Relaxed point defects in ZnCd4Te5 (I-4m2)

Each is one defect in a periodic cell, named by the atoms that it adds and removes. Nearby atoms may have rearranged, and its site needn't be the most stable one. Unless it was free, the lattice is the bulk crystal's, which may come from another functional.

One Te vacancy (Cd20Te24Zn5, charge +2), relaxed in r2SCAN+rVV10:
49
Lattice="9.0723 4.5361 0 4.5361 -9.0723 0 2.2681 2.2681 -16.1673" pbc="T T T"
Te 6.798 -4.535 -14.806
Te 11.337 -4.546 -14.782
Te 6.833 -0.003 -14.754
Te 11.354 0.002 -14.786
Te 11.319 4.541 -14.763
Cd 9.051 -4.543 -13.18
Cd 4.536 0 -13.165
Cd 13.628 0 -13.167
Cd 9.115 0.008 -13.121
Cd 9.041 4.508 -13.123
Te 4.435 -2.281 -11.468
Te 9.147 -2.301 -11.47
Te 13.53 -2.253 -11.473
Te 4.631 2.281 -11.469
Te 9.071 2.259 -11.419
Cd 6.793 -1.783 -10.19
Cd 2.276 1.775 -10.192
Cd 11.338 -2.277 -9.721
Cd 6.841 2.185 -9.735
Cd 11.297 2.344 -9.731
Te 11.293 -4.574 -8.129
Te 11.396 0.024 -8.137
Te 6.838 -0.065 -8.044
Te 2.243 0.062 -8.042
Cd 4.541 -0.009 -6.454
Cd 9.151 0.026 -6.44
Cd 9.004 4.501 -6.436
Cd 4.048 -4.544 -5.994
Cd 9.574 -4.544 -5.987
Te 9.07 2.262 -4.758
Te 4.552 -6.893 -4.702
Te 4.567 -2.197 -4.701
Te 9.069 -2.186 -4.708
Te 4.516 2.179 -4.702
Cd 2.249 -2.243 -3.061
Cd 6.823 2.227 -3.052
Cd 6.804 -6.798 -2.998
Cd 6.819 -2.288 -3.004
Cd 11.345 -2.267 -3.009
Te 11.341 -4.562 -1.423
Te 6.816 -4.541 -1.383
Te 2.273 -0.01 -1.389
Te 6.816 -0.013 -1.391
Te 11.348 0.025 -1.413
Zn 4.535 -4.512 -0.008
Zn 9.097 -4.541 0.001
Zn 4.547 -0.012 0.001
Zn 9.086 0.009 -0.002
Zn 9.067 4.522 -0.019

One Te vacancy (Cd20Te24Zn5, charge +1, atomic moments summing to 0.4 μB), loosely relaxed in r2SCAN+rVV10:
49
Lattice="9.0723 4.5361 0 4.5361 -9.0723 0 2.2681 2.2681 -16.1673" pbc="T T T"
Zn 6.79 2.266 -16.163
Zn 6.773 -2.264 -16.142
Zn 11.328 2.272 -16.138
Te 6.816 -4.539 -14.752
Te 11.37 -4.518 -14.779
Te 6.809 0.011 -14.733
Te 11.307 -0.008 -14.745
Te 11.365 4.539 -14.728
Cd 9.121 -4.484 -13.112
Cd 13.587 0.053 -13.118
Cd 9.091 4.535 -13.078
Cd 4.559 0.01 -13.044
Cd 9.057 -0.027 -13.027
Te 4.621 -2.276 -11.392
Te 8.961 -2.313 -11.359
Te 13.543 -2.227 -11.446
Te 4.522 2.323 -11.423
Te 9.062 2.274 -11.403
Cd 6.753 -6.551 -9.836
Cd 11.271 -2.306 -9.81
Cd 6.774 2.037 -9.78
Cd 11.383 2.444 -9.834
Cd 6.753 -2.932 -9.587
Te 11.348 -4.636 -8.173
Te 6.84 -0.306 -8.203
Te 11.324 0.058 -8.216
Te 2.292 0.203 -8.158
Cd 4.609 0.026 -6.546
Cd 9.062 0.022 -6.508
Cd 9.103 4.526 -6.51
Cd 4.126 -4.503 -6.218
Cd 9.548 -4.513 -6.103
Te 4.566 -6.825 -4.793
Te 4.557 -2.206 -4.773
Te 4.548 2.212 -4.751
Te 9.074 2.271 -4.817
Te 9.098 -2.188 -4.727
Cd 6.806 -6.784 -3.056
Cd 2.253 -2.277 -3.115
Cd 6.807 -2.283 -3.054
Cd 11.398 -2.225 -3.07
Cd 6.841 2.268 -3.084
Te 6.791 -4.531 -1.385
Te 11.368 -4.522 -1.44
Te 2.268 -0.008 -1.435
Te 6.802 0.007 -1.41
Te 11.322 0.022 -1.404
Zn 9.097 -4.516 -0.022
Zn 0.005 0.003 -0.001

One interstitial Te atom (Cd20Te26Zn5, charge -2), loosely relaxed in r2SCAN+rVV10:
51
Lattice="9.0723 4.5361 0 4.5361 -9.0723 0 2.2681 2.2681 -16.1673" pbc="T T T"
Zn 2.31 2.178 -16.151
Zn 11.388 2.452 -16.153
Zn 6.749 3.027 -16.063
Te 11.325 -3.638 -14.918
Te 6.907 -0.686 -14.944
Te 11.374 0.268 -14.74
Te 6.873 -4.801 -14.627
Te 11.324 4.575 -14.648
Te 6.412 2.313 -13.63
Cd 8.981 -0.105 -13.184
Cd 4.71 0.064 -13.165
Cd 8.819 4.462 -13.172
Cd 13.621 0.001 -13.029
Cd 9.12 -4.798 -12.857
Te 9.121 -2.352 -11.398
Te 13.554 -2.319 -11.384
Te 4.56 -2.225 -11.409
Te 9.184 2.196 -11.346
Te 4.175 2.076 -10.907
Cd 6.841 -2.257 -9.805
Cd 6.758 2.249 -9.848
Cd 11.328 -2.284 -9.692
Cd 11.402 2.263 -9.708
Cd 6.461 -6.808 -9.386
Te 11.336 -4.582 -8.053
Te 6.869 -0.003 -8.097
Te 6.748 -4.411 -7.979
Te 11.357 -0.011 -8.025
Te 2.165 -0.105 -7.911
Cd 4.574 0.038 -6.51
Cd 9.066 -4.487 -6.404
Cd 9.081 0.02 -6.384
Cd 4.509 -4.431 -6.333
Cd 8.968 4.434 -6.287
Te 4.581 -6.775 -4.823
Te 4.624 2.267 -4.813
Te 8.983 -2.235 -4.713
Te 4.493 -2.149 -4.732
Te 9.113 2.208 -4.605
Cd 6.871 -6.858 -3.197
Cd 11.354 -2.107 -3.238
Cd 6.685 -2.134 -2.998
Cd 6.79 2.256 -3.011
Cd 2.345 -2.245 -2.93
Te 6.943 -4.543 -1.636
Te 11.541 -4.387 -1.617
Te 11.41 -0.037 -1.391
Te 2.335 0.083 -1.368
Te 6.726 0.086 -1.259
Zn 9.291 -3.965 -0.321
Zn 4.801 -5.056 -0.094

One interstitial Te atom (Cd20Te26Zn5, charge -1, atomic moments summing to 0.6 μB), loosely relaxed in r2SCAN+rVV10:
51
Lattice="9.0723 4.5361 0 4.5361 -9.0723 0 2.2681 2.2681 -16.1673" pbc="T T T"
Zn 11.359 2.394 -16.145
Te 11.369 -3.94 -14.89
Te 6.884 -4.742 -14.757
Te 11.396 0.219 -14.701
Te 11.316 4.572 -14.714
Te 6.9 -1.207 -14.139
Te 6.389 1.855 -14.006
Cd 9.225 -4.798 -13.115
Cd 8.961 4.557 -13.117
Cd 9.197 -0.106 -12.957
Cd 13.716 0.071 -13.044
Cd 4.4 0.095 -12.903
Te 13.593 -2.241 -11.395
Te 9.095 2.286 -11.381
Te 9.231 -2.463 -11.326
Te 4.455 -2.261 -11.281
Te 4.297 2.306 -11.033
Cd 6.873 -2.266 -9.847
Cd 6.781 2.281 -9.756
Cd 11.269 2.272 -9.658
Cd 11.401 -2.314 -9.638
Cd 6.566 -6.744 -9.477
Te 6.846 -0.016 -8.119
Te 11.401 -4.577 -7.994
Te 6.762 -4.397 -7.989
Te 2.208 -0.017 -7.972
Te 11.312 -0.008 -8.034
Cd 4.573 0.063 -6.494
Cd 9.084 -4.474 -6.424
Cd 4.488 -4.408 -6.394
Cd 9.048 0.024 -6.397
Cd 9.067 4.521 -6.278
Te 4.534 -6.706 -4.802
Te 4.512 -2.149 -4.759
Te 4.573 2.305 -4.803
Te 9.051 -2.226 -4.728
Te 9.098 2.244 -4.674
Cd 6.818 -6.712 -3.195
Cd 6.752 -2.131 -3.103
Cd 11.361 -2.123 -3.145
Cd 6.787 2.327 -3.083
Cd 2.314 -2.207 -3.039
Te 6.866 -4.442 -1.539
Te 11.42 -4.413 -1.533
Te 2.258 0.124 -1.511
Te 6.792 0.092 -1.385
Te 11.384 0.059 -1.392
Zn 9.162 -4.09 -0.168
Zn 4.66 -4.791 -0.138
Zn 4.49 0.557 -0.146
Zn 9.101 4.465 -0.04

Cd in place of one Te atom (Cd21Te24Zn5, charge +2), relaxed in r2SCAN+rVV10:
50
Lattice="9.0723 4.5361 0 4.5361 -9.0723 0 2.2681 2.2681 -16.1673" pbc="T T T"
Zn 11.3 -2.265 -16.138
Cd 6.436 -4.529 -15.202
Te 11.263 -4.542 -14.793
Te 11.37 -0.004 -14.777
Te 6.809 0.063 -14.718
Te 11.309 4.449 -14.708
Cd 4.534 -0.011 -13.084
Cd 9.12 0.044 -13.079
Cd 8.99 4.509 -13.088
Cd 13.515 0.005 -12.967
Cd 9.372 -4.539 -12.786
Te 4.573 -2.252 -11.412
Te 13.622 -2.294 -11.441
Te 9.018 -2.2 -11.407
Te 4.463 2.215 -11.389
Te 9.048 2.277 -11.408
Cd 11.332 -2.235 -9.758
Cd 11.334 2.262 -9.763
Cd 6.752 -6.802 -9.671
Cd 6.79 -2.276 -9.668
Cd 6.779 2.245 -9.728
Te 11.322 -4.519 -8.136
Te 2.286 -0.026 -8.088
Te 6.794 0.005 -8.055
Te 11.319 0.01 -8.095
Te 6.798 -4.537 -8.049
Cd 9.058 4.509 -6.487
Cd 4.503 -4.506 -6.434
Cd 9.095 -4.526 -6.433
Cd 4.527 0.012 -6.406
Cd 9.069 -0.013 -6.41
Te 4.511 -6.815 -4.83
Te 4.518 2.287 -4.756
Te 9.056 2.278 -4.762
Te 4.536 -2.259 -4.742
Te 9.05 -2.278 -4.739
Cd 6.745 -6.788 -3.189
Cd 11.356 -2.278 -3.179
Cd 2.255 -2.216 -3.151
Cd 6.792 -2.276 -3.093
Cd 6.785 2.234 -3.141
Te 11.286 -0.004 -1.464
Te 6.771 -4.584 -1.406
Te 11.294 -4.522 -1.43
Te 6.759 0.001 -1.422
Te 2.222 0.052 -1.425
Zn 4.484 -4.105 -0.292
Zn 9.036 4.074 -0.284
Zn 4.498 -0.006 -0.027
Zn 9.012 -0.02 -0.026

Cd in place of one Te atom (Cd21Te24Zn5, charge +4), relaxed in r2SCAN+rVV10:
50
Lattice="9.0723 4.5361 0 4.5361 -9.0723 0 2.2681 2.2681 -16.1673" pbc="T T T"
Te 6.736 0.073 -14.858
Te 6.696 -4.603 -14.85
Te 11.41 -0.014 -14.815
Te 11.419 -4.452 -14.718
Te 11.36 4.446 -14.697
Cd 9.063 -5.045 -13.475
Cd 9.103 0.518 -13.483
Cd 6.588 -2.266 -13.346
Cd 13.486 -0.107 -12.982
Cd 4.464 0.186 -12.994
Cd 9.112 4.47 -13.022
Te 13.588 -2.339 -11.388
Te 4.619 -2.244 -11.355
Te 9.136 2.214 -11.354
Te 4.555 2.377 -11.3
Cd 6.767 -6.817 -9.723
Cd 6.864 2.287 -9.724
Cd 11.275 2.298 -9.566
Cd 11.821 -2.297 -9.281
Cd 6.391 -2.276 -9.145
Te 6.856 -4.658 -7.964
Te 11.357 -4.628 -7.98
Te 2.357 0.042 -8.045
Te 11.39 0.049 -7.976
Te 6.893 0.115 -7.985
Cd 9.153 4.477 -6.386
Cd 4.583 -4.547 -6.279
Cd 9.116 -4.523 -6.283
Cd 9.136 -0.029 -6.274
Cd 4.599 0.059 -6.333
Te 4.543 -6.863 -4.749
Te 9.109 -2.278 -4.673
Te 4.596 -2.233 -4.742
Te 4.557 2.278 -4.676
Te 9.121 2.269 -4.707
Cd 6.783 -6.797 -3.13
Cd 2.339 -2.254 -3.133
Cd 6.82 -2.257 -3.087
Cd 11.397 -2.292 -3.089
Cd 6.847 2.27 -3.106
Te 11.352 0.013 -1.474
Te 6.861 -4.542 -1.447
Te 11.356 -4.548 -1.414
Te 2.292 0.006 -1.426
Te 6.876 0.002 -1.417
Zn 4.57 -4.548 -0.266
Zn 4.594 0.347 -0.239
Zn 9.084 4.184 -0.196
Zn 9.087 -4.536 -0.048
Zn 9.144 -0.005 -0.038

Cd in place of one Te atom (Cd21Te24Zn5, charge -2), relaxed in r2SCAN+rVV10:
50
Lattice="9.0723 4.5361 0 4.5361 -9.0723 0 2.2681 2.2681 -16.1673" pbc="T T T"
Zn 6.82 2.287 -16.153
Te 6.838 -0.028 -14.827
Te 11.364 -0.016 -14.752
Te 11.207 4.579 -14.824
Te 6.76 -4.503 -14.721
Te 11.366 -4.513 -14.716
Cd 4.472 0.1 -13.306
Cd 9.062 -4.45 -13.054
Cd 9.082 0.056 -13.093
Cd 13.585 -0.074 -12.948
Cd 9.074 4.673 -12.93
Te 4.374 -2.117 -11.636
Te 4.677 2.256 -11.557
Te 9.161 -2.175 -11.398
Te 9.125 2.296 -11.386
Te 13.871 -2.223 -11.175
Cd 6.69 -2.055 -10.01
Cd 11.464 -2.275 -9.661
Cd 11.402 2.154 -9.662
Cd 6.85 2.413 -9.715
Cd 7.53 -6.581 -9.283
Cd 6.125 -4.254 -8.649
Te 2.193 -0.049 -8.091
Te 6.809 0.069 -8.114
Te 10.984 -4.499 -7.984
Te 11.656 -0.043 -7.927
Cd 8.028 -5.16 -6.771
Cd 9.186 -0.156 -6.509
Cd 8.873 4.513 -6.536
Cd 4.494 -0.074 -6.44
Cd 5.243 -4.517 -6.052
Te 8.954 -2.54 -5.007
Te 9.042 2.195 -4.851
Te 13.515 -2.386 -4.696
Te 4.512 2.194 -4.723
Te 4.457 -2.213 -4.603
Cd 11.113 -2.291 -3.246
Cd 6.875 -2.232 -3.166
Cd 6.761 -6.904 -3.104
Cd 2.137 -2.238 -3.063
Cd 6.825 2.266 -3.128
Te 6.794 -4.558 -1.481
Te 11.279 -4.511 -1.472
Te 11.285 -0.043 -1.475
Te 6.81 -0.004 -1.429
Te 2.225 -0.008 -1.329
Zn 4.515 -4.573 -0.084
Zn 9.037 -4.554 -0.023
Zn 13.514 -4.468 -0.014
Zn 9.064 -0.013 -0.005

Cd in place of one Te atom (Cd21Te24Zn5, charge -4), relaxed in r2SCAN+rVV10:
50
Lattice="9.0723 4.5361 0 4.5361 -9.0723 0 2.2681 2.2681 -16.1673" pbc="T T T"
Zn 15.811 -2.231 -16.157
Te 11.303 -4.561 -14.791
Te 6.802 -0.023 -14.779
Te 11.387 0.011 -14.757
Te 11.3 4.543 -14.789
Te 6.764 -4.516 -14.718
Cd 4.489 -0.099 -13.085
Cd 9.086 0.005 -13.097
Cd 9.013 4.567 -13.065
Cd 9.064 -4.528 -13.025
Cd 13.586 -0.013 -12.912
Te 4.605 2.211 -11.495
Te 13.826 -2.344 -11.361
Te 9.173 -2.219 -11.437
Te 9.154 2.263 -11.416
Te 4.734 -2.243 -11.33
Cd 6.85 2.466 -9.754
Cd 11.492 -2.259 -9.731
Cd 11.467 2.112 -9.707
Cd 7.292 -6.526 -9.241
Cd 7.403 -2.454 -9.093
Cd 5.451 -4.461 -8.955
Te 2.252 -0.104 -8.114
Te 6.708 0.192 -8.097
Te 11.135 -4.453 -8.004
Te 11.399 -0.067 -7.922
Cd 7.952 -4.538 -7.287
Cd 8.981 4.516 -6.552
Cd 8.989 -0.088 -6.448
Cd 4.468 0.092 -6.361
Cd 5.328 -4.613 -6.182
Te 8.982 -2.468 -4.918
Te 4.478 2.501 -4.898
Te 9.008 2.243 -4.776
Te 4.449 -6.931 -4.662
Te 4.461 -2.208 -4.695
Cd 6.845 -6.86 -3.185
Cd 11.139 -2.284 -3.187
Cd 6.825 -2.227 -3.183
Cd 6.66 2.241 -3.199
Cd 2.183 -2.224 -3.102
Te 6.798 -4.542 -1.474
Te 11.348 -0.01 -1.46
Te 11.296 -4.553 -1.443
Te 2.225 0.021 -1.383
Te 6.809 0.001 -1.43
Zn 4.558 -4.556 -0.036
Zn 9.048 -4.537 -0.028
Zn 4.531 -0.034 -0.031
Zn 9.096 0.006 -0.03

Cd in place of one Te atom (Cd21Te24Zn5, charge +3, atomic moments summing to 0.5 μB), relaxed in r2SCAN+rVV10:
50
Lattice="9.0723 4.5361 0 4.5361 -9.0723 0 2.2681 2.2681 -16.1673" pbc="T T T"
Te 6.698 -4.539 -14.818
Te 11.38 -4.481 -14.75
Te 6.712 0.018 -14.831
Te 11.36 -0.014 -14.798
Te 11.321 4.505 -14.736
Cd 9.066 -4.746 -13.309
Cd 9.075 0.194 -13.308
Cd 4.471 0.156 -13.078
Cd 9.078 4.44 -13.058
Cd 13.526 -0.069 -13.048
Cd 7.375 -2.265 -12.856
Te 4.659 -2.228 -11.479
Te 13.57 -2.332 -11.432
Te 9.136 2.17 -11.393
Te 4.532 2.372 -11.37
Cd 6.763 -6.832 -9.759
Cd 6.841 2.282 -9.784
Cd 11.382 2.282 -9.717
Cd 6.399 -2.271 -9.276
Cd 11.829 -2.288 -9.299
Te 2.321 0 -8.095
Te 6.85 -4.635 -8.019
Te 11.344 -4.632 -8.008
Te 6.865 0.096 -8.031
Te 11.388 0.073 -8.013
Cd 4.56 0.034 -6.379
Cd 9.137 4.485 -6.398
Cd 4.588 -4.53 -6.31
Cd 9.097 -4.529 -6.309
Cd 9.119 -0.014 -6.33
Te 4.553 -6.845 -4.759
Te 9.078 -2.266 -4.709
Te 4.566 -2.233 -4.738
Te 4.543 2.264 -4.703
Te 9.094 2.264 -4.72
Cd 6.794 -6.793 -3.095
Cd 2.298 -2.262 -3.109
Cd 6.804 -2.258 -3.074
Cd 11.372 -2.283 -3.113
Cd 6.824 2.268 -3.09
Te 11.314 -0.004 -1.466
Te 6.799 -4.537 -1.416
Te 11.346 -4.529 -1.418
Te 2.279 -0.001 -1.414
Te 6.823 0.008 -1.407
Zn 4.498 -4.535 -0.145
Zn 9.069 -4.529 -0.057
Zn 4.555 0.144 -0.098
Zn 9.08 4.394 -0.088
Zn 9.089 0.012 -0.031

Cd in place of one Te atom (Cd21Te24Zn5, charge -3, atomic moments summing to 0.5 μB), relaxed in r2SCAN+rVV10:
50
Lattice="9.0723 4.5361 0 4.5361 -9.0723 0 2.2681 2.2681 -16.1673" pbc="T T T"
Te 11.309 -4.53 -14.758
Te 6.811 -0.011 -14.801
Te 11.255 4.566 -14.82
Te 6.76 -4.507 -14.724
Te 11.347 -0.01 -14.739
Cd 4.467 -0.017 -13.197
Cd 9.054 -0.005 -13.063
Cd 9.048 -4.509 -13.026
Cd 9.03 4.6 -13.033
Cd 13.577 -0.045 -12.948
Te 4.587 -2.185 -11.483
Te 4.622 2.212 -11.51
Te 9.089 -2.234 -11.374
Te 9.125 2.273 -11.41
Te 13.816 -2.309 -11.301
Cd 11.436 -2.296 -9.741
Cd 11.434 2.108 -9.729
Cd 6.844 2.386 -9.729
Cd 6.878 -2.395 -9.498
Cd 7.352 -6.631 -9.285
Cd 5.537 -4.6 -8.734
Te 2.24 -0.136 -8.091
Te 6.819 0.096 -8.073
Te 11.065 -4.494 -8.01
Te 11.578 -0.082 -7.975
Cd 8.06 -4.795 -7.201
Cd 8.944 4.576 -6.533
Cd 9.161 -0.087 -6.448
Cd 4.511 0.082 -6.401
Cd 5.559 -4.401 -5.947
Te 9.009 -2.467 -4.941
Te 4.515 2.439 -4.853
Te 9.034 2.262 -4.813
Te 4.468 -6.832 -4.718
Te 4.464 -2.123 -4.611
Cd 6.828 -6.877 -3.187
Cd 11.179 -2.272 -3.209
Cd 6.879 -2.202 -3.159
Cd 6.73 2.251 -3.176
Cd 2.149 -2.241 -3.06
Te 6.801 -4.545 -1.49
Te 11.292 -4.527 -1.463
Te 2.223 0.027 -1.375
Te 6.806 0.019 -1.415
Te 11.321 -0.024 -1.44
Zn 4.554 -4.548 -0.051
Zn 9.044 -4.535 -0.032
Zn 13.531 -4.471 -0.017
Zn 4.527 0.005 -0.014
Zn 9.07 -0.012 -0.005

Zn in place of one Te atom (Cd20Te24Zn6, charge -2), relaxed in r2SCAN+rVV10:
50
Lattice="9.0723 4.5361 0 4.5361 -9.0723 0 2.2681 2.2681 -16.1673" pbc="T T T"
Zn 6.819 2.285 -16.158
Zn 15.827 -2.208 -16.149
Zn 11.335 2.245 -16.144
Te 6.862 -0.02 -14.812
Te 11.249 4.563 -14.798
Te 6.784 -4.504 -14.705
Te 11.345 -4.513 -14.737
Te 11.342 -0.032 -14.735
Cd 4.517 0.031 -13.263
Cd 9.078 -4.45 -13.011
Cd 13.584 -0.102 -12.975
Cd 9.079 -0.008 -13.026
Cd 9.058 4.602 -12.981
Te 4.378 -2.188 -11.595
Te 4.677 2.22 -11.558
Te 9.088 2.277 -11.372
Te 9.033 -2.21 -11.311
Te 13.766 -2.295 -11.237
Cd 6.522 -2.238 -9.765
Cd 11.383 -2.277 -9.674
Cd 11.369 2.157 -9.667
Cd 6.813 2.398 -9.687
Cd 7.265 -6.65 -9.509
Zn 6.619 -4.409 -8.571
Te 2.212 -0.042 -8.091
Te 6.835 0.068 -8.092
Te 10.968 -4.502 -7.959
Te 11.686 -0.041 -7.947
Cd 8.153 -4.986 -6.538
Cd 9.222 -0.097 -6.515
Cd 8.89 4.573 -6.528
Cd 4.522 -0.036 -6.446
Cd 5.284 -4.319 -6.318
Te 9.018 -2.449 -4.94
Te 4.499 -6.76 -4.822
Te 9.065 2.245 -4.848
Te 4.536 2.177 -4.668
Te 4.489 -2.196 -4.625
Cd 11.245 -2.267 -3.244
Cd 6.726 -6.893 -3.123
Cd 2.169 -2.26 -3.069
Cd 6.881 -2.222 -3.15
Cd 6.865 2.278 -3.101
Te 6.802 -4.555 -1.487
Te 11.326 -4.491 -1.46
Te 2.234 -0.011 -1.355
Te 6.822 0.004 -1.412
Te 11.308 -0.038 -1.441
Zn 4.543 -4.56 -0.053
Zn 9.05 -4.544 -0.038

Zn in place of one Te atom (Cd20Te24Zn6, charge -4), relaxed in r2SCAN+rVV10:
50
Lattice="9.0723 4.5361 0 4.5361 -9.0723 0 2.2681 2.2681 -16.1673" pbc="T T T"
Zn 15.84 -2.232 -16.148
Te 11.305 -4.564 -14.77
Te 6.806 -0.024 -14.758
Te 11.328 4.544 -14.769
Te 6.786 -4.518 -14.705
Te 11.396 0.009 -14.75
Cd 9.098 -0.005 -13.078
Cd 9.028 4.546 -13.065
Cd 9.072 -4.538 -12.986
Cd 4.505 -0.119 -13.034
Cd 13.601 -0.017 -12.911
Te 4.612 2.203 -11.45
Te 13.802 -2.358 -11.375
Te 9.178 -2.221 -11.403
Te 9.176 2.257 -11.396
Te 4.758 -2.271 -11.301
Cd 11.504 -2.265 -9.705
Cd 11.498 2.125 -9.682
Cd 6.874 2.449 -9.725
Cd 7.147 -6.516 -9.33
Cd 7.273 -2.481 -9.176
Zn 5.672 -4.478 -8.826
Te 2.276 -0.077 -8.105
Te 6.751 0.164 -8.085
Te 11.144 -4.463 -7.985
Te 11.436 -0.06 -7.919
Cd 7.931 -4.539 -7.282
Cd 9.039 -0.08 -6.45
Cd 9 4.542 -6.541
Cd 4.5 0.093 -6.357
Cd 5.187 -4.579 -6.304
Te 9.001 -2.462 -4.912
Te 4.495 2.507 -4.899
Te 9.031 2.255 -4.774
Te 4.471 -6.884 -4.676
Te 4.49 -2.212 -4.692
Cd 6.858 -6.842 -3.186
Cd 11.168 -2.285 -3.186
Cd 6.85 -2.222 -3.169
Cd 6.679 2.243 -3.195
Cd 2.208 -2.229 -3.105
Te 6.813 -4.537 -1.459
Te 11.359 -0.007 -1.453
Te 11.319 -4.551 -1.431
Te 2.245 0.025 -1.391
Te 6.818 0.007 -1.412
Zn 4.566 -4.555 -0.023
Zn 9.066 -4.544 -0.013
Zn 4.536 -0.033 -0.014
Zn 9.112 0.014 -0.018

Zn in place of one Te atom (Cd20Te24Zn6, charge +1, atomic moments summing to 0.5 μB), loosely relaxed in r2SCAN+rVV10:
50
Lattice="9.0723 4.5361 0 4.5361 -9.0723 0 2.2681 2.2681 -16.1673" pbc="T T T"
Zn 6.776 2.262 -16.164
Zn 6.795 -2.254 -16.144
Zn 11.318 2.229 -16.128
Te 6.796 -4.544 -14.767
Te 11.318 -4.535 -14.76
Te 11.338 4.537 -14.777
Te 6.797 0 -14.736
Te 11.303 -0.044 -14.718
Cd 9.051 -4.567 -13.088
Cd 13.611 -0.093 -13.095
Cd 4.521 -0.036 -13.099
Cd 9.065 4.489 -13.123
Cd 9.039 -0.102 -13.031
Te 4.52 -2.335 -11.428
Te 13.612 -2.342 -11.416
Te 4.503 2.222 -11.441
Te 9.04 2.226 -11.435
Te 8.933 -2.365 -11.305
Cd 11.312 -2.271 -9.842
Cd 6.76 2.231 -9.814
Cd 11.3 2.283 -9.804
Cd 6.845 -6.761 -9.708
Cd 6.673 -2.17 -9.637
Zn 6.465 -4.561 -8.385
Te 11.295 -4.542 -8.162
Te 2.285 -0.021 -8.116
Te 11.415 -0.01 -8.147
Te 6.854 0.067 -8.015
Cd 4.529 0.005 -6.457
Cd 9.073 4.551 -6.494
Cd 4.554 -4.322 -6.416
Cd 9.18 0.069 -6.44
Cd 9.422 -4.523 -6.164
Te 4.561 -6.715 -4.907
Te 9.039 -2.191 -4.761
Te 9.059 2.32 -4.772
Te 4.546 -2.173 -4.694
Te 4.462 2.242 -4.746
Cd 6.712 -6.788 -3.076
Cd 2.234 -2.287 -3.066
Cd 11.394 -2.229 -3.137
Cd 6.792 2.234 -3.085
Cd 6.803 -2.288 -3.024
Te 11.35 -4.519 -1.479
Te 6.797 -4.551 -1.4
Te 2.266 0.003 -1.443
Te 6.791 -0.004 -1.395
Te 11.326 -0.013 -1.407
Zn 4.541 -9.062 -0.037
Zn 9.097 -4.542 -0.029

Zn in place of one Te atom (Cd20Te24Zn6, charge -3, atomic moments summing to 0.5 μB), relaxed in r2SCAN+rVV10:
50
Lattice="9.0723 4.5361 0 4.5361 -9.0723 0 2.2681 2.2681 -16.1673" pbc="T T T"
Zn 15.829 -2.204 -16.163
Zn 11.367 2.274 -16.151
Te 6.825 -0.013 -14.777
Te 11.283 4.573 -14.791
Te 6.783 -4.503 -14.711
Te 11.322 -4.534 -14.748
Te 11.356 -0.011 -14.743
Cd 4.494 0.025 -13.154
Cd 9.07 -4.503 -13.002
Cd 9.078 -0.003 -13.048
Cd 13.586 -0.041 -12.958
Cd 9.047 4.575 -13.028
Te 4.55 -2.188 -11.496
Te 4.598 2.238 -11.453
Te 9.129 2.268 -11.384
Te 13.772 -2.314 -11.325
Te 9.107 -2.224 -11.35
Cd 11.443 -2.271 -9.685
Cd 11.439 2.128 -9.683
Cd 6.843 2.392 -9.704
Cd 6.81 -2.376 -9.584
Cd 7.108 -6.541 -9.405
Zn 5.862 -4.453 -8.562
Te 2.262 -0.071 -8.107
Te 6.853 0.08 -8.084
Te 11.067 -4.494 -7.982
Te 11.686 -0.057 -7.943
Cd 8.071 -4.914 -7.1
Cd 9.227 -0.118 -6.508
Cd 8.971 4.551 -6.539
Cd 4.543 0.044 -6.421
Cd 5.385 -4.447 -6.046
Te 9.013 -2.478 -4.955
Te 9.054 2.227 -4.835
Te 4.531 2.382 -4.824
Te 4.484 -6.864 -4.701
Te 4.491 -2.144 -4.609
Cd 6.835 -6.877 -3.159
Cd 11.176 -2.279 -3.212
Cd 6.905 -2.196 -3.156
Cd 6.774 2.252 -3.167
Cd 2.164 -2.247 -3.077
Te 6.806 -4.54 -1.484
Te 11.314 -4.53 -1.449
Te 2.244 0.009 -1.368
Te 6.83 0.019 -1.399
Te 11.331 -0.026 -1.442
Zn 4.557 -4.546 -0.041
Zn 9.05 -4.544 -0.033
Zn 4.547 -0.002 0.002
